Relaxed structures: amorphous SiO2/HfO2 with an oxide layer of 50% Ag and 50% Ti

Each slab has the added oxide between SiO2 below and HfO2 above. Learned potentials melted, quenched and relaxed it. DFT then relaxed only its middle, for up to 12 steps.

A slab (Ag4Hf24O106Si24Ti4), relaxed in r2SCAN:
162
Lattice="10.5 0 0 0 10.5 0 0 0 29" pbc="T T F"
O 0.8 4.905 5.38
O 2.121 7.28 5.364
O 0.813 2.128 5.726
O 10.127 7.461 5.735
O 3.674 9.359 5.669
O 4.831 1.484 5.774
O 3.021 3.514 5.841
Si 0.868 6.426 5.948
O 6.137 9.443 6.005
Si 1.425 3.586 6.129
O 0.05 10.174 6.138
Si 4.831 10.38 6.248
Si 3.241 7.932 6.336
Si 4.372 2.923 6.529
O 5.405 4.219 6.514
O 4.287 6.705 6.521
Si 9.913 8.779 6.689
O 6.742 6.724 6.757
Si 0.687 0.964 6.875
O 8.355 8.876 6.919
Si 6.857 8.357 7.001
Si 5.452 5.758 7.127
O 2.126 0.716 7.618
O 1.055 6.288 7.566
O 1.073 3.748 7.704
O 4.603 10.493 7.84
O 2.691 8.242 7.853
O 10.264 1.556 8.099
O 4.023 2.496 8.072
O 0.096 8.623 8.151
Si 3.498 0.993 8.47
Si 1.317 7.613 8.456
O 6.269 8.581 8.486
O 5.309 5.519 8.734
Si 0.381 2.865 8.858
O 9.6 3.562 9.572
O 3.396 0.739 10.047
O 1.436 2.534 10.036
O 1.251 7.15 9.952
Si 6.264 8.712 10.092
Ag 10.037 10.264 10.21
Si 5.32 5.886 10.316
O 6.347 7.149 10.576
O 7.41 9.758 10.62
O 3.765 6.158 10.695
O 4.869 9.216 10.661
O 8.411 1.702 10.996
Si 9.095 3.195 11.086
O 2.325 9.131 11.184
Si 3.624 10.068 11.162
O 5.769 4.692 11.309
Si 1.275 7.916 11.383
Si 1.443 2.898 11.645
O 8.201 4.369 11.674
O 10.371 8.591 11.695
Si 7.624 0.469 11.792
O 2.41 4.163 11.908
O 10.407 3.197 12.032
Si 2.987 5.678 12.042
Ag 8.514 7.581 12.254
O 1.773 6.716 12.351
O 6.277 0.91 12.53
O 1.777 1.562 12.478
Si 6.862 4.711 12.529
O 3.845 0.104 12.663
O 8.463 10.391 13.018
O 4.064 5.846 13.24
O 6.952 6.144 13.251
Si 2.833 0.97 13.586
O 6.682 3.616 13.691
Ag 10.492 10.063 13.724
O 3.462 2.297 14.232
O 6.178 8.7 14.281
Hf 6.584 0.193 14.446
O 8.745 7.613 14.602
O 2.151 0.001 14.678
Si 3.719 6.27 14.771
Ti 6.902 7.207 14.849
O 2.966 7.702 14.759
Si 6.923 3.503 15.315
O 2.903 4.976 15.33
O 7.529 1.989 15.511
O 8.144 10.034 15.635
Ti 3.639 3.28 15.725
O 5.031 6.461 15.75
O 5.206 0.602 15.816
O 0.557 8.754 15.825
O 5.383 3.604 15.922
O 7.788 4.718 15.936
Ti 2.297 8.956 15.895
Ti 9.159 8.479 16.146
O 7.454 7.444 16.682
O 3.212 2.304 17.201
Hf 7.929 0.769 17.29
O 2.582 7.437 17.433
O 3.005 9.946 17.441
Ag 0.883 0.753 17.522
O 9.879 7.204 17.546
O 10.015 4.721 17.747
Hf 8.198 5.768 17.72
O 9.41 9.763 17.684
Hf 4.71 0.756 17.841
Hf 4.433 6.051 17.801
O 6.358 9.952 17.838
O 2.787 4.865 17.85
O 6.487 2.026 18.048
O 6.227 5.181 18.005
O 9.24 1.967 18.106
Hf 1.078 6.058 18.12
O 4.696 7.543 19.017
Hf 2.812 3.319 19.233
Hf 9.992 3.348 19.248
Hf 2.736 8.784 19.189
O 1.178 2.252 19.266
Hf 6.128 3.558 19.276
O 7.984 7.317 19.267
Hf 9.769 8.625 19.286
Hf 6.457 8.658 19.321
O 4.474 2.209 19.409
O 1.063 7.415 19.529
O 8.08 4.39 19.576
O 1.087 4.764 19.748
O 4.48 4.777 19.706
O 1.051 9.873 19.683
O 4.459 10 19.665
O 8.077 9.896 19.828
O 2.797 3.542 21.362
O 6.294 3.544 21.364
O 9.796 3.538 21.366
O 2.796 8.79 21.378
O 6.294 8.791 21.378
O 9.795 8.787 21.377
O 2.796 0.816 21.566
O 6.299 0.816 21.568
O 9.796 0.811 21.57
O 2.795 6.068 21.563
O 6.301 6.068 21.568
O 9.798 6.066 21.564
Hf 1.046 4.953 21.848
Hf 4.547 4.956 21.848
Hf 8.049 4.954 21.851
Hf 1.048 10.202 21.861
Hf 4.546 10.203 21.861
Hf 8.045 10.201 21.863
Hf 2.798 2.292 22.947
Hf 6.297 2.292 22.949
Hf 9.797 2.287 22.95
Hf 2.797 7.535 22.957
Hf 6.299 7.537 22.959
Hf 9.798 7.534 22.957
O 1.05 3.582 23.319
O 4.543 3.584 23.319
O 8.043 3.581 23.321
O 1.047 8.829 23.333
O 4.545 8.829 23.333
O 8.042 8.828 23.335
O 1.047 1.144 23.38
O 4.547 1.145 23.378
O 8.047 1.143 23.383
O 1.046 6.388 23.379
O 4.547 6.389 23.377
O 8.052 6.388 23.382

A slab (Ag4Hf24O106Si24Ti4), relaxed in r2SCAN:
162
Lattice="10.5 0 0 0 10.5 0 0 0 29" pbc="T T F"
O 8.537 1.519 5.351
O 7.627 9.33 5.388
O 7.318 6.586 5.453
O 8.149 4.062 5.626
O 9.685 7.836 5.583
O 0.241 3.421 5.694
O 1.026 5.926 5.857
Si 9.214 2.897 6.01
O 5.529 4.662 5.998
Si 8.112 7.9 6.018
Si 7.677 0.293 6.082
O 2.837 4.144 6.245
Si 7.079 5.138 6.188
Si 0.442 7.311 6.436
O 6.146 0.677 6.515
Si 1.261 4.443 6.495
O 1.574 8.473 6.702
Si 4.309 4.074 6.924
O 4.557 2.524 7.236
O 8.451 0.153 7.5
O 9.367 2.627 7.608
O 7.882 7.853 7.638
Si 5.653 1.527 7.835
O 7.405 5.312 7.779
O 10.353 6.924 7.887
O 3.285 7.091 8
O 0.984 4.418 8.115
Si 2.449 8.462 8.085
Si 8.473 1.536 8.368
O 7.002 2.208 8.438
O 4.376 4.827 8.358
O 3.362 9.729 8.433
Si 7.291 6.694 8.628
O 5.745 7.101 8.776
Si 4.351 6.326 8.934
O 5.147 0.781 9.138
O 1.371 8.353 9.297
Si 10.395 7.588 9.394
Si 0.47 4.76 9.569
O 8.964 0.974 9.811
O 8.433 6.589 9.763
Si 3.95 10.437 9.765
O 9.608 8.839 10.069
O 0.416 6.189 10.229
O 3.787 6.175 10.422
O 0.151 3.561 10.526
O 2.992 0.973 10.571
O 7.136 9.667 10.6
Si 8.711 10.056 10.608
O 4.544 9.294 10.732
O 3.404 3.608 11.038
Si 5.952 9.008 11.493
Si 3.825 5.083 11.628
Si 3.048 2.158 11.7
O 6.253 7.445 11.683
Ag 8.712 5.867 11.855
Si 0.225 3.223 12.191
O 5.335 5.035 12.203
O 9.1 10.351 12.161
O 1.552 2.308 12.332
O 9.433 2.395 12.62
O 2.768 5.604 12.698
O 7.011 1.457 12.848
O 4.132 1.803 12.843
Si 6.053 6.332 12.9
O 0.214 4.613 12.974
O 5.769 9.673 12.982
Si 8.577 1.108 13.076
O 7.42 5.966 13.619
Ti 5.47 0.904 13.709
O 4.981 7.035 13.89
Ti 1.522 5.534 14.038
Ag 0.339 9.516 14.328
O 8.855 0.625 14.609
Ti 5.158 8.572 14.838
O 4.034 10.138 14.775
O 1.022 7.177 14.869
O 2.134 4.607 15.287
O 1.571 0.505 15.361
O 6.306 1.095 15.364
O 6.923 8.917 15.428
Ag 1.48 2.644 15.492
Ag 7.603 6.566 15.779
Ti 7.626 10.499 15.864
Si 3.023 0.25 15.97
Si 0.1 7.093 16.203
O 9.643 8.426 16.211
O 3.78 1.647 16.305
O 9.892 5.63 16.269
O 4.461 8.1 16.306
O 2.942 9.988 17.461
O 8.281 0.113 17.644
O 0.692 7.264 17.765
O 8.434 3.36 17.948
O 5.7 3.528 18.028
O 0.288 0.014 18.134
Hf 4.44 1.917 18.141
O 0.433 3.336 18.057
O 3.202 3.624 18.078
O 3.237 6.837 18.146
O 5.786 6.842 18.115
O 5.496 10.476 18.058
Hf 9.572 5.028 18.235
O 8.62 6.918 18.184
Hf 4.39 8.59 18.259
Hf 9.617 8.775 18.277
Hf 9.657 1.729 18.445
Hf 4.384 5.224 18.53
O 2.9 1.566 19.463
Hf 7.042 3.419 19.544
Hf 1.816 3.457 19.541
Hf 1.763 10.394 19.51
Hf 6.875 10.481 19.534
Hf 1.807 6.951 19.555
Hf 7.12 6.951 19.573
O 8.126 8.867 19.639
O 2.924 8.757 19.742
O 8.18 1.62 19.791
O 8.157 5.115 19.768
O 0.405 5.265 19.835
O 5.639 1.744 19.981
O 2.927 5.202 19.989
O 0.373 8.628 19.967
O 5.649 8.69 19.986
O 0.414 1.718 20.053
O 5.668 5.16 20.07
O 1.541 3.44 21.681
O 6.789 3.444 21.66
O 1.54 6.944 21.683
O 6.787 6.949 21.662
O 1.541 10.446 21.682
O 6.787 10.455 21.658
O 4.26 3.447 21.864
O 9.514 3.441 21.868
O 4.258 6.948 21.86
O 9.514 6.945 21.871
O 4.258 10.448 21.862
O 9.514 10.444 21.866
Hf 5.377 1.698 22.143
Hf 5.376 5.198 22.143
Hf 5.375 8.699 22.141
Hf 0.132 1.693 22.163
Hf 0.129 5.193 22.165
Hf 0.13 8.696 22.165
Hf 8.037 3.443 23.249
Hf 8.037 6.946 23.25
Hf 8.037 10.446 23.247
Hf 2.796 3.444 23.262
Hf 2.796 6.946 23.263
Hf 2.796 10.446 23.263
O 1.501 1.697 23.64
O 6.745 1.702 23.619
O 1.499 5.195 23.64
O 6.744 5.2 23.617
O 1.5 8.697 23.64
O 6.745 8.705 23.612
O 3.945 1.694 23.68
O 9.187 1.692 23.681
O 3.943 5.197 23.678
O 9.183 5.193 23.681
O 3.944 8.695 23.679
O 9.184 8.696 23.683

A slab (Ag4Hf24O106Si24Ti4), relaxed in r2SCAN:
162
Lattice="10.5 0 0 0 10.5 0 0 0 29" pbc="T T F"
O 0.289 7.352 5.408
O 8.168 8.371 5.406
O 5.524 9.154 5.537
O 7.539 0.433 5.566
O 8.546 5.795 5.615
O 2.95 8.216 5.612
O 7.878 3.098 5.941
Si 9.219 7.242 5.94
Si 7.068 9.426 6.008
O 3.415 0.221 6.268
O 9.895 1.526 6.335
O 10.325 4.081 6.313
Si 1.636 7.568 6.334
Si 4.06 9.236 6.267
Si 8.265 1.59 6.443
Si 8.732 4.411 6.434
O 1.94 2.366 6.461
Si 0.412 2.685 6.878
O 2.099 6.208 7.107
Si 2.875 1.327 7.312
O 1.203 8.597 7.524
O 9.375 7.399 7.558
O 7.112 9.356 7.64
O 4.313 8.902 7.818
O 7.849 1.303 8.022
O 4.19 2.051 7.958
O 8.316 4.594 7.978
Si 10.303 8.498 8.321
O 9.588 9.929 8.271
O 1.874 0.763 8.502
O 0.317 2.795 8.506
O 5.764 4.244 8.507
O 3.12 4.274 8.532
Si 2.657 5.803 8.581
Si 8.041 10.284 8.607
Si 4.426 3.384 8.86
Si 7.1 5.063 8.948
O 3.954 6.67 9.037
O 6.713 6.66 9.143
Si 3.974 8.251 9.25
Si 1.015 1.676 9.53
O 1.516 6.203 9.643
O 10.392 8.104 9.86
O 2.583 8.534 10.028
O 7.72 10.201 10.149
O 5.122 8.829 10.242
O 4.543 3.004 10.446
Ag 10.143 5.064 10.366
O 0.058 0.825 10.536
O 2.101 2.356 10.494
O 7.717 5.084 10.531
Si 1.266 7.768 10.688
Si 6.963 6.606 10.79
O 4.089 0.559 11.257
Si 3.495 2.086 11.292
O 7.843 7.848 11.389
Si 7.809 9.479 11.579
Si 4.837 9.66 11.596
O 5.679 6.393 11.716
O 1.076 9.108 11.816
O 0.899 6.691 11.871
Si 0.232 10.46 11.935
O 6.373 9.943 12.258
O 9.155 10.002 12.366
O 3.141 2.469 12.813
O 4.184 8.8 12.79
O 1.008 0.838 13.068
O 0.501 4.499 13.161
Si 1.385 5.896 13.18
O 3.01 6.022 13.275
Ti 4.818 6.627 13.337
Si 2.337 1.491 13.877
Ag 2.071 8.897 14.196
O 3.453 0.371 14.257
O 5.947 7.925 14.297
O 5.612 5.522 14.424
O 0.762 6.724 14.446
Ti 9.685 4.202 14.512
Hf 5.248 9.901 14.521
Ag 9.599 8.57 14.609
O 8.524 5.584 14.66
O 8.713 2.661 14.763
O 6.712 0.709 14.862
O 1.734 2.206 15.164
Hf 7.022 6.627 15.482
Si 7.624 1.792 15.703
O 3.724 4 15.856
O 0.284 4.469 15.932
O 7.881 8.355 16.128
O 4.655 9.299 16.233
O 6.621 2.942 16.31
Ti 0.818 6.534 16.339
O 1.208 8.349 16.345
Hf 2.01 3.504 16.663
O 8.481 1.018 16.861
Hf 5.196 4.01 17.163
O 6.303 5.83 17.229
O 2.176 5.749 17.3
O 9.798 6.396 17.274
Ag 8.842 4.151 17.619
O 2.902 0.281 17.69
O 6.184 0.357 17.764
Hf 7.868 9.542 17.797
Ti 4.617 9.707 18.009
O 9.967 9.935 17.965
Hf 1.415 9.386 18.06
O 0.929 2.349 18.173
O 3.377 3.189 18.194
O 3.281 8.373 18.54
O 5.968 8.475 18.5
Hf 9.837 1.279 18.944
O 5.745 3.354 18.934
O 8.278 7.924 19.033
O 8.392 2.622 19.115
Hf 2.767 1.594 19.203
Hf 2.67 6.552 19.195
Hf 6.483 6.681 19.198
Hf 6.588 1.674 19.272
Hf 9.805 6.643 19.281
O 0.95 7.869 19.261
O 4.577 5.866 19.558
O 8.086 0.156 19.669
O 1.159 0.305 19.719
O 4.538 0.504 19.669
O 1.033 5.403 19.737
O 8.094 5.492 19.698
O 2.843 1.46 21.345
O 6.34 1.457 21.343
O 9.843 1.455 21.343
O 2.836 6.709 21.339
O 6.343 6.706 21.341
O 9.845 6.706 21.341
O 2.841 4.182 21.534
O 6.343 4.181 21.535
O 9.842 4.177 21.53
O 2.843 9.434 21.535
O 6.342 9.43 21.533
O 9.842 9.43 21.532
Hf 8.093 0.048 21.825
Hf 1.093 0.05 21.826
Hf 4.593 0.051 21.827
Hf 1.091 5.3 21.823
Hf 4.592 5.298 21.822
Hf 8.094 5.297 21.823
Hf 2.842 2.715 22.927
Hf 6.342 2.713 22.926
Hf 9.842 2.713 22.925
Hf 2.841 7.963 22.923
Hf 6.342 7.963 22.923
Hf 9.842 7.962 22.924
O 1.092 1.422 23.298
O 4.593 1.423 23.299
O 8.092 1.421 23.295
O 1.092 6.671 23.297
O 4.588 6.673 23.29
O 8.094 6.671 23.293
O 1.09 3.864 23.352
O 4.591 3.865 23.352
O 8.094 3.864 23.353
O 1.091 9.114 23.353
O 4.593 9.113 23.352
O 8.091 9.112 23.352

A slab (Ag4Hf24O106Si24Ti4), relaxed in r2SCAN:
162
Lattice="10.5 0 0 0 10.5 0 0 0 29" pbc="T T F"
O 8.62 4.161 5.391
O 0.747 5.16 5.549
O 5.714 4.137 5.584
O 2.702 7.331 5.677
O 5.277 7.773 5.863
O 3.892 2.138 6.011
O 7.341 6.293 6
Si 7.195 4.681 6.062
Si 10.064 4.243 6.211
O 3.81 9.864 6.188
O 3.202 4.806 6.3
Si 2.022 5.938 6.266
Si 4.367 3.67 6.434
Si 3.845 8.242 6.431
O 0.061 2.708 6.56
O 7.486 8.92 6.649
Si 6.628 7.547 6.717
O 9.301 0.423 6.83
Si 3.911 0.792 6.969
Si 8.727 9.537 7.481
O 7.202 4.192 7.599
O 1.394 6.51 7.649
O 9.757 8.275 7.563
Si 9.943 1.676 7.684
O 9.688 4.899 7.662
O 2.667 0.768 7.98
O 5.21 1.019 7.965
O 4.679 3.568 8.023
O 3.847 7.892 8.035
O 6.277 7.185 8.284
Si 0.535 7.675 8.369
Si 8.517 4.153 8.519
O 8.979 2.593 8.636
O 1.433 8.998 8.613
O 0.371 0.977 8.816
O 8.257 10.079 8.931
Si 1.675 0.043 9.017
Si 5.148 2.332 8.952
Si 4.896 7.31 9.142
O 4.186 6.015 9.762
O 6.421 2.775 9.878
O 0.048 7.189 9.924
O 3.948 2.133 10.045
O 8.429 4.797 9.953
O 5.159 8.39 10.294
Si 8.299 9.91 10.534
O 2.042 10.469 10.585
O 8.361 8.302 10.878
O 6.783 10.464 10.853
Si 4.282 5.514 11.303
Si 9.622 7.394 11.296
O 9.541 10.497 11.293
Ag 10.206 1.883 11.426
Si 6.392 3.419 11.389
O 5.837 4.958 11.383
Si 5.625 9.479 11.372
O 3.286 4.234 11.523
Si 8.982 4.548 11.461
Si 3.785 2.699 11.556
O 10.442 3.94 11.691
O 4.331 10.318 11.819
Si 2.793 0.2 11.98
O 8.933 6.061 12.006
O 7.848 3.512 12.087
O 5.269 2.621 12.248
O 2.723 1.787 12.344
O 4.048 6.616 12.414
Ag 2.09 7.339 12.545
O 10.459 7.838 12.659
O 6.235 8.82 12.702
O 2.217 9.884 13.259
Ag 0.853 4.834 13.442
Ag 5.997 6.109 13.606
O 7.842 0.555 13.658
Ti 6.962 9.585 14.165
O 0.609 1.182 14.291
Hf 9.209 1.757 14.39
Ti 10.164 7.616 14.632
Si 1.449 10.363 14.634
O 8.335 8.399 14.681
O 8.919 3.686 14.828
O 1.106 6.334 14.967
O 5.833 8.015 15.007
O 0.504 9.11 15.082
O 5.752 0.063 15.412
O 6.995 5.463 15.575
O 2.573 0.037 15.819
O 6.697 2.763 15.783
Si 7.705 4.028 15.863
Hf 4.492 9.021 16.043
O 9.136 1.043 16.162
O 9.368 6.75 16.207
Hf 7.317 7.365 16.319
O 2.974 7.824 16.456
Ti 2.098 6.243 16.61
Hf 5.774 1.486 16.983
O 3.389 5.105 16.992
O 8.29 4.1 17.416
O 5.627 8.171 17.448
O 8.146 9.096 17.527
O 0.628 4.423 17.583
O 4.257 10.311 17.75
Ti 2.349 0.159 17.786
O 4.681 2.805 17.788
O 0.609 9.921 17.823
Hf 9.164 0.342 17.951
Hf 9.661 5.763 18.012
O 1.039 6.936 18.015
O 7.614 6.541 18.19
O 7.266 1.41 18.328
O 1.979 1.744 18.339
Hf 4.27 4.558 18.758
O 9.699 1.948 19.058
Hf 0.844 3.24 19.133
O 4.345 6.556 19.109
Hf 7.88 3.172 19.238
Hf 4.468 8.454 19.167
Hf 7.86 8.174 19.306
Hf 0.654 8.438 19.272
O 2.553 9.355 19.501
O 9.632 7.115 19.554
O 6.195 4.234 19.664
O 2.546 4.261 19.725
O 9.54 4.4 19.714
O 9.456 9.61 19.747
O 6.172 9.269 19.808
O 0.841 3.083 21.383
O 4.339 3.088 21.381
O 7.848 3.082 21.383
O 0.844 8.332 21.391
O 4.343 8.336 21.388
O 7.852 8.331 21.392
O 0.84 0.36 21.586
O 4.341 0.362 21.58
O 7.844 0.358 21.585
O 0.842 5.61 21.584
O 4.344 5.614 21.576
O 7.845 5.611 21.58
Hf 2.593 4.5 21.864
Hf 6.093 4.501 21.864
Hf 9.594 4.497 21.869
Hf 2.59 9.748 21.873
Hf 6.092 9.749 21.872
Hf 9.593 9.746 21.877
Hf 0.841 1.837 22.971
Hf 4.34 1.838 22.965
Hf 7.842 1.835 22.969
Hf 0.844 7.083 22.975
Hf 4.345 7.084 22.97
Hf 7.846 7.082 22.974
O 2.59 3.132 23.339
O 6.09 3.131 23.335
O 9.591 3.131 23.344
O 2.592 8.38 23.347
O 6.095 8.38 23.344
O 2.592 0.692 23.395
O 6.09 0.691 23.393
O 9.59 0.689 23.399
O 2.597 5.937 23.392
O 6.094 5.938 23.391
O 9.593 5.936 23.396
O 9.597 8.378 23.353

A slab (Ag4Hf24O106Si24Ti4), relaxed in r2SCAN:
162
Lattice="10.5 0 0 0 10.5 0 0 0 29" pbc="T T F"
O 6.755 5.609 5.422
O 3.919 6.022 5.412
O 9.316 6.219 5.43
O 10.026 8.776 5.429
O 8.464 3.611 5.597
O 1.366 6.71 5.595
O 8.96 0.891 5.811
Si 8.218 5.173 5.996
Si 10.4 7.28 5.997
O 2.693 2.35 6.109
Si 5.292 5.45 6.096
O 5.055 3.831 6.163
O 0.951 0.298 6.276
Si 9.948 10.167 6.279
Si 2.692 6.386 6.447
Si 8.991 2.382 6.516
O 4.995 1.237 6.804
Si 4.161 2.634 6.781
O 0.071 2.704 6.788
Si 1.38 1.749 6.875
O 3.12 7.67 7.341
O 5.299 9.043 7.415
O 2.547 5.173 7.54
O 5.401 6.365 7.463
O 8.339 5.241 7.615
O 10.437 7.407 7.627
O 9.418 9.768 7.777
Si 5.199 0.071 7.93
O 8.08 2.36 7.869
Si 4.609 7.704 7.998
O 3.86 3.095 8.303
O 1.715 1.569 8.438
O 6.625 0.3 8.637
Si 9.597 8.398 8.627
O 3.906 0.121 8.908
Si 3.162 4.442 8.868
O 8.208 7.57 8.896
Si 7.482 1.59 9.122
Si 8.342 5.941 9.055
Si 2.535 0.732 9.62
O 4.423 5.085 9.664
O 4.55 7.636 9.65
O 10.399 8.715 9.911
O 8.792 1.247 10.001
O 1.984 4.318 9.969
O 7.194 5.342 9.976
O 9.746 5.863 9.955
O 6.553 2.537 10.079
O 1.624 10.225 10.549
O 3.138 1.801 10.676
Si 4.481 6.351 10.654
Si 0.357 9.356 11.377
Si 2.064 4.785 11.523
O 3.08 6.129 11.511
Si 10.046 6.366 11.499
Si 8.893 0.992 11.579
Si 7.165 5.585 11.577
Si 6.55 2.686 11.697
O 5.709 6.334 11.747
O 9.315 9.958 11.762
O 0.34 7.743 11.98
O 0.609 5.239 12.06
O 8.502 6.346 12.119
Si 3.522 2.194 12.177
O 7.142 4.113 12.248
O 7.489 1.478 12.262
O 10.111 1.808 12.316
O 5.064 2.704 12.279
O 2.641 3.58 12.455
O 0.919 10.052 13.001
O 3.412 1 13.22
Ag 2.444 7.607 13.183
Si 0.155 0.906 13.559
Ag 5.128 4.763 14.427
O 1.255 1.611 14.538
O 3.193 5.739 14.608
O 9.457 0.795 14.686
Hf 2.712 10.386 14.731
O 6.773 10.303 14.822
O 3.82 8.66 14.915
Ag 1.986 3.927 14.975
O 9.369 5.76 15.024
O 7.552 2.965 15.198
O 1.191 7.747 15.209
Ti 7.696 1.172 15.58
Ti 8.15 4.653 15.776
O 6.73 5.748 15.917
O 3.96 0.463 16.097
Ti 10.428 6.894 16.053
Hf 3.006 6.955 16.132
Hf 5.459 9.669 16.157
O 1.257 10.226 16.189
Ti 0.195 1.416 16.312
O 0.446 3.149 16.582
O 1.132 5.78 16.805
O 8.898 1.148 17.047
O 6.312 0.86 17.065
O 4.135 5.567 17.231
O 4.576 8.063 17.266
O 9.833 8.117 17.44
O 7.015 8.425 17.374
O 8.893 4.585 17.457
Hf 6.043 6.561 17.66
O 2.169 7.795 17.941
Hf 0.951 9.422 18.046
O 0.583 1.031 18.143
Hf 0.525 4.471 18.291
O 6.223 4.627 18.438
O 2.347 3.953 18.738
Hf 8.381 8.414 18.894
Hf 6.094 1.112 19.018
Hf 4.201 4.563 19.016
Hf 9.241 1.196 19.097
Ag 2.617 1.653 19.187
O 7.588 2.493 19.243
O 7.522 6.608 19.169
Hf 3.675 8.413 19.17
O 7.652 10.31 19.244
Hf 8.079 4.567 19.303
O 2.34 9.842 19.382
O 10.139 5.853 19.48
O 10.035 9.71 19.55
O 5.029 9.895 19.544
O 4.88 2.696 19.59
O 10.058 3.061 19.563
O 4.703 6.516 19.581
O 3.633 1.103 21.242
O 8.883 1.108 21.24
O 3.637 4.603 21.242
O 8.886 4.609 21.241
O 3.639 8.108 21.245
O 8.89 8.101 21.243
O 0.908 1.102 21.436
O 6.157 1.104 21.439
O 0.911 4.603 21.438
O 6.161 4.604 21.436
O 0.916 8.102 21.436
O 6.164 8.101 21.438
Hf 5.043 2.854 21.726
Hf 10.294 2.853 21.723
Hf 5.047 6.353 21.727
Hf 10.296 6.354 21.726
Hf 5.044 9.852 21.727
Hf 10.296 9.851 21.722
Hf 2.379 1.101 22.825
Hf 7.628 1.103 22.824
Hf 2.379 4.601 22.826
Hf 7.631 4.604 22.826
Hf 2.382 8.102 22.828
Hf 7.633 8.102 22.826
O 3.67 2.853 23.195
O 8.921 2.856 23.192
O 3.674 6.351 23.195
O 8.924 6.353 23.198
O 3.674 9.854 23.2
O 8.923 9.855 23.19
O 1.23 2.851 23.252
O 6.48 2.855 23.253
O 1.232 6.353 23.256
O 6.484 6.353 23.255
O 1.232 9.851 23.252
O 6.482 9.852 23.253

A slab (Ag4Hf24O106Si24Ti4), relaxed in r2SCAN:
162
Lattice="10.5 0 0 0 10.5 0 0 0 29" pbc="T T F"
O 10.09 9.16 5.484
O 9.346 1.275 5.569
O 10.116 6.56 5.554
O 9.196 4.045 5.7
O 2.081 8.043 5.794
Si 0.441 7.893 6.066
O 7.469 5.895 6.234
Si 9.087 5.543 6.345
Si 9.2 10.285 6.26
O 4.703 9.292 6.384
O 7.614 9.796 6.357
Si 9.341 2.633 6.489
O 4.55 5.86 6.541
O 5.853 1.203 6.551
Si 3.198 8.731 6.866
Si 6.062 10.117 6.896
O 5.995 3.833 7.012
Si 6.083 5.442 7.008
O 0.166 2.857 7.391
Si 6.465 2.39 7.494
O 8.076 2.392 7.469
O 2.293 9.936 7.46
Si 3.392 6.002 7.742
O 0.282 7.858 7.707
O 10.027 10.475 7.665
O 1.754 5.787 7.809
O 9.614 5.577 7.922
O 3.493 7.612 8.019
Si 1.002 10.329 8.36
O 6.267 6.156 8.451
Si 0.398 6.431 8.518
O 6.15 9.936 8.512
O 3.85 4.76 8.712
O 1.461 1.271 8.941
Si 0.568 2.601 8.933
O 6.029 2.026 9.011
O 1.492 3.777 9.506
Si 6.289 0.579 9.701
O 0.9 9.416 9.728
O 9.805 2.382 9.875
Si 3.044 4.004 9.964
Si 6.217 6.368 10.04
O 0.427 6.778 10.069
O 7.795 0.674 10.335
O 3.712 2.592 10.376
O 5.252 7.57 10.514
O 5.686 4.964 10.659
O 7.694 6.612 10.724
Si 1.151 8.137 10.661
Si 8.6 1.999 10.845
O 2.698 7.771 10.805
O 5.23 0.554 10.92
O 7.706 3.342 10.854
O 2.894 4.848 11.314
Si 4.47 1.837 11.604
Si 6.517 4.04 11.678
Si 4.091 7.751 11.656
O 0.478 8.355 12.137
O 5.545 2.907 12.276
Si 7.904 6.477 12.338
O 9.152 1.834 12.35
O 4.138 9.044 12.594
Ag 10.365 3.973 12.665
O 4.215 6.505 12.71
O 3.545 1.412 12.834
O 7.202 5.058 12.773
O 9.46 6.317 12.807
O 7.277 7.818 12.99
Ti 2.964 5.183 13.112
Si 0.249 7.223 13.309
Ag 2.277 9.732 13.347
O 1.501 6.223 13.368
O 1.925 3.531 13.519
O 0.918 0.894 13.812
Hf 9.451 1.198 14.216
Ti 2.374 1.978 14.239
Si 7.428 8.833 14.247
O 8.765 9.787 14.156
O 6.137 9.783 14.464
Ag 4.295 8.086 14.631
O 3.917 4.81 14.723
O 0.092 7.87 14.75
O 7.331 1.711 14.827
O 9.499 2.994 15.294
O 6.483 4.529 15.514
O 4.039 1.746 15.606
O 7.765 7.971 15.565
Hf 5.711 0.733 15.781
Ti 7.684 3.24 15.843
Si 4.993 5.12 15.861
O 1.651 2.126 16.002
O 9.91 0.547 16.177
O 5.172 6.728 16.16
Hf 9.808 9.048 16.161
O 6.554 2.175 17.075
Ag 2.89 7.662 17.108
Hf 10.438 2.374 17.245
O 4.456 4.324 17.249
O 5.656 9.742 17.226
O 1.013 9.022 17.302
Hf 3.026 2.597 17.438
Hf 6.704 7.72 17.433
O 8.605 3.647 17.568
O 1.307 3.921 17.56
O 8.461 8.995 17.651
O 7.879 6.245 17.79
O 4.073 1.205 18.36
O 1.353 1.348 18.398
O 9.007 1.378 18.555
Ti 7.395 2.404 18.672
O 5.487 6.85 18.761
O 2.917 6.235 18.92
Hf 1.425 9.986 19.017
O 10.321 6.272 19.101
Hf 1.352 5.033 19.217
Hf 4.607 5.216 19.169
Hf 8.723 5.164 19.152
Hf 4.999 10.2 19.154
Hf 8.368 10.11 19.266
O 6.659 0.984 19.506
O 3.13 3.691 19.587
O 6.743 3.909 19.584
O 6.701 8.942 19.626
O 3.221 9.233 19.576
O 10.153 3.714 19.685
O 10.18 9.316 19.721
O 1.413 4.973 21.306
O 4.929 4.97 21.308
O 8.417 4.975 21.309
O 1.418 10.225 21.309
O 4.929 10.22 21.313
O 8.429 10.225 21.311
O 1.418 2.449 21.5
O 4.921 2.444 21.497
O 8.419 2.448 21.502
O 1.424 7.7 21.495
O 4.926 7.697 21.501
O 8.425 7.698 21.506
Hf 3.17 3.563 21.787
Hf 6.67 3.567 21.792
Hf 10.167 3.568 21.79
Hf 3.175 8.816 21.792
Hf 6.677 8.815 21.795
Hf 10.174 8.82 21.793
Hf 1.419 0.983 22.891
Hf 4.922 0.982 22.892
Hf 8.421 0.982 22.892
Hf 1.421 6.233 22.886
Hf 4.923 6.229 22.889
Hf 8.423 6.23 22.893
O 3.17 2.132 23.317
O 6.667 2.133 23.321
O 10.169 2.134 23.319
O 3.171 4.94 23.252
O 6.672 4.94 23.265
O 10.168 4.941 23.262
O 3.171 7.38 23.317
O 6.671 7.382 23.323
O 10.177 7.383 23.319
O 3.171 10.191 23.26
O 6.678 10.192 23.264
O 10.174 10.191 23.266
